Relaxed surfaces of Ga2AlN3 (Imm2)

Miller indices refer to the conventional cell with roughly a = 3.2 Å, b = 9.5 Å, c = 4.5 Å. A slab's termination, or an adsorbate's site, needn't be the most stable one. Unless it was free, the lattice is the bulk crystal's, which may come from another functional.

A (010) slab (3 Al, 6 Ga and 9 N atoms), relaxed in r2SCAN:
18
Lattice="3.1512 0 0 0 4.4513 0 0 0 26.5287" pbc="T T F"
N 1.576 1.095 6.994
Ga 0 0.174 7.177
Al 1.576 2.214 8.488
N 0 3.248 8.53
N 1.576 1.131 10.072
Ga 0 4.437 10.119
Ga 1.576 2.206 11.692
N 0 3.35 11.727
N 1.576 1.042 13.264
Al 0 4.441 13.264
Ga 1.576 2.206 14.837
N 0 3.35 14.801
Ga 0 4.437 16.409
N 1.576 1.131 16.457
Al 1.576 2.214 18.04
N 0 3.248 17.999
Ga 0 0.174 19.352
N 1.576 1.095 19.534

A (132) slab (7 Al, 14 Ga and 21 N atoms), relaxed in r2SCAN with the first 18 atoms held:
42
Lattice="5.4565 0 0 -0.0042 7.7158 0 0 0 23.4655" pbc="T T F"
N 3.66 3.249 10.119
Ga 5.452 0.003 10.154
N 1.841 0.629 10.197
Ga 1.826 2.575 10.162
Al 3.635 5.144 10.161
N 5.411 5.773 10.16
Al 2.729 0.002 11.736
N 4.506 0.631 11.735
Ga 4.542 2.576 11.729
Ga 0.916 5.148 11.736
N 2.75 5.823 11.694
N 0.931 3.203 11.772
Ga 0.01 0.006 13.311
N 1.844 0.681 13.269
Al 1.819 2.575 13.311
N 3.596 3.204 13.309
Ga 3.632 5.15 13.304
N 0.021 5.776 13.346
N 1.762 0.635 6.995
N 3.643 3.202 7.026
N 5.424 5.862 6.987
Ga 1.98 2.442 7.203
Ga 3.811 5.022 7.199
Al 0.14 7.625 7.213
N 4.55 0.693 8.533
Al 4.545 2.576 8.541
Ga 0.9 5.148 8.53
Ga 2.73 7.711 8.538
N 0.853 3.214 8.565
N 2.727 5.777 8.607
Ga 2.72 0.011 14.93
N 4.549 0.65 14.943
Ga 4.561 2.584 14.934
N 0.924 3.258 14.856
Al 0.907 5.144 14.928
N 2.668 5.793 14.9
Ga 1.984 2.467 16.273
Ga 3.805 5.041 16.265
Al 0.155 7.602 16.254
N 5.452 5.831 16.398
N 1.752 0.661 16.479
N 3.641 3.228 16.524

A (100) slab (7 Al, 14 Ga and 21 N atoms), relaxed in r2SCAN:
42
Lattice="4.4513 0 0 0 9.4525 0 0 0 23.3935" pbc="T T F"
N 3.417 1.539 6.946
N 3.417 7.914 6.946
N 3.34 4.726 7.005
Al 4.291 0 7.18
Ga 4.266 3.15 7.165
Ga 4.266 6.303 7.165
N 1.103 0 8.545
Ga 2.247 1.571 8.49
N 1.177 3.183 8.531
Al 2.242 4.726 8.511
N 1.177 6.269 8.531
Ga 2.247 7.881 8.49
Al 0.03 0 10.136
N 3.388 1.537 10.114
Ga 0.019 3.157 10.131
N 3.301 4.726 10.122
Ga 0.019 6.295 10.131
N 3.388 7.915 10.114
N 1.089 0 11.697
Ga 2.258 1.568 11.697
N 1.168 3.187 11.697
Al 2.256 4.726 11.697
N 1.168 6.266 11.697
Ga 2.258 7.885 11.697
Al 0.03 0 13.258
N 3.388 1.537 13.279
Ga 0.019 3.157 13.262
N 3.301 4.726 13.272
Ga 0.019 6.295 13.262
N 3.388 7.915 13.279
N 1.103 0 14.848
Ga 2.247 1.571 14.903
N 1.177 3.183 14.863
Al 2.242 4.726 14.882
N 1.177 6.269 14.863
Ga 2.247 7.881 14.903
Al 4.291 0 16.214
Ga 4.266 3.15 16.229
Ga 4.266 6.303 16.229
N 3.417 1.539 16.448
N 3.34 4.726 16.389
N 3.417 7.914 16.448
